Relaxed structures from a DFT study of C at the Σ3 (111)[1-10] symmetric tilt grain boundary in fcc Cu

They can include metastable forms and reference structures, such as a clean host or a free molecule. Learned potentials proposed many of the starting structures, and made any amorphous part.

A slab (CCu144), relaxed in r2SCAN with the first 12 atoms held:
145
Lattice="7.5851 -4.3793 0 7.5851 4.3793 0 0 0 35.64" pbc="T T F"
Cu 5.057 -2.19 18.85
Cu 7.586 -2.19 18.85
Cu 10.114 -2.19 18.85
Cu 1.265 0 18.85
Cu 3.793 0 18.85
Cu 6.322 0 18.85
Cu 8.85 0 18.85
Cu 11.378 0 18.85
Cu 13.907 0 18.85
Cu 5.057 2.189 18.85
Cu 7.586 2.189 18.85
Cu 10.114 2.189 18.85
C 8.85 -2.924 5.474
Cu 7.49 -2.14 6.408
Cu 10.209 -2.137 6.405
Cu 1.261 -0.115 6.405
Cu 5.021 -2.175 6.497
Cu 3.789 -0.003 6.475
Cu 6.287 0.016 6.497
Cu 8.849 -0.006 6.475
Cu 11.411 0.017 6.497
Cu 13.907 -0.004 6.476
Cu 7.583 2.145 6.497
Cu 10.114 2.146 6.497
Cu 5.091 2.204 6.497
Cu 7.597 -3.648 8.511
Cu 3.782 -1.458 8.532
Cu 6.317 -1.463 8.525
Cu 8.85 -1.479 8.511
Cu 11.381 -1.462 8.523
Cu 2.516 0.732 8.51
Cu 5.046 0.73 8.532
Cu 7.586 0.712 8.531
Cu 10.113 0.714 8.531
Cu 12.653 0.731 8.532
Cu 6.331 2.92 8.532
Cu 8.849 2.91 8.523
Cu 6.329 -2.927 10.58
Cu 8.853 -2.927 10.594
Cu 2.528 -0.733 10.58
Cu 5.06 -0.737 10.587
Cu 7.591 -0.742 10.58
Cu 10.114 -0.742 10.58
Cu 12.645 -0.737 10.587
Cu 3.79 1.453 10.58
Cu 6.324 1.452 10.584
Cu 8.852 1.452 10.587
Cu 11.381 1.452 10.584
Cu 7.591 3.647 10.581
Cu 5.059 -2.196 12.647
Cu 3.791 -0.004 12.649
Cu 6.323 -0.007 12.646
Cu 8.849 -0.006 12.648
Cu 11.374 -0.007 12.647
Cu 13.906 -0.005 12.649
Cu 5.053 2.182 12.646
Cu 7.584 2.187 12.647
Cu 10.113 2.188 12.646
Cu 7.584 -2.195 12.654
Cu 10.113 -2.194 12.654
Cu 1.263 -0.006 12.654
Cu 7.583 -3.654 14.719
Cu 3.793 -1.464 14.713
Cu 6.319 -1.463 14.718
Cu 8.848 -1.463 14.719
Cu 11.377 -1.463 14.718
Cu 2.527 0.726 14.719
Cu 5.058 0.725 14.713
Cu 7.585 0.729 14.713
Cu 10.11 0.728 14.713
Cu 12.639 0.724 14.713
Cu 6.317 2.917 14.713
Cu 8.848 2.915 14.718
Cu 6.318 -2.921 16.779
Cu 8.847 -2.921 16.782
Cu 2.527 -0.732 16.779
Cu 5.054 -0.731 16.781
Cu 7.583 -0.73 16.779
Cu 10.112 -0.73 16.779
Cu 12.641 -0.731 16.782
Cu 3.792 1.458 16.779
Cu 6.319 1.459 16.778
Cu 8.848 1.458 16.782
Cu 11.376 1.458 16.778
Cu 7.582 3.647 16.78
Cu 6.322 -2.918 20.92
Cu 8.851 -2.918 20.919
Cu 2.529 -0.729 20.92
Cu 5.058 -0.729 20.92
Cu 7.587 -0.728 20.92
Cu 10.116 -0.728 20.92
Cu 12.644 -0.729 20.921
Cu 3.794 1.461 20.921
Cu 6.322 1.461 20.921
Cu 8.851 1.461 20.921
Cu 11.379 1.461 20.921
Cu 7.587 3.65 20.92
Cu 7.587 -3.648 22.985
Cu 3.795 -1.458 22.986
Cu 6.324 -1.458 22.986
Cu 8.851 -1.458 22.985
Cu 11.38 -1.457 22.986
Cu 2.531 0.732 22.986
Cu 5.059 0.732 22.986
Cu 7.588 0.732 22.986
Cu 10.116 0.732 22.986
Cu 12.645 0.732 22.986
Cu 6.323 2.921 22.986
Cu 8.852 2.921 22.986
Cu 5.058 -2.187 25.052
Cu 7.587 -2.187 25.052
Cu 10.115 -2.187 25.052
Cu 1.266 0.003 25.052
Cu 3.794 0.003 25.052
Cu 6.323 0.003 25.051
Cu 8.851 0.002 25.051
Cu 11.379 0.003 25.051
Cu 13.908 0.003 25.052
Cu 5.058 2.192 25.051
Cu 7.587 2.193 25.051
Cu 10.116 2.192 25.051
Cu 6.32 -2.916 27.112
Cu 8.849 -2.915 27.112
Cu 2.528 -0.725 27.111
Cu 5.057 -0.726 27.111
Cu 7.585 -0.726 27.111
Cu 10.113 -0.725 27.111
Cu 12.641 -0.725 27.11
Cu 3.792 1.464 27.111
Cu 6.321 1.464 27.111
Cu 8.848 1.464 27.11
Cu 11.377 1.464 27.111
Cu 7.585 3.654 27.111
Cu 7.587 -3.647 29.154
Cu 3.794 -1.457 29.153
Cu 6.323 -1.457 29.154
Cu 8.851 -1.457 29.154
Cu 11.379 -1.457 29.153
Cu 2.53 0.733 29.154
Cu 5.059 0.732 29.153
Cu 7.586 0.732 29.153
Cu 10.115 0.733 29.152
Cu 12.643 0.733 29.153
Cu 6.322 2.922 29.152
Cu 8.851 2.922 29.153
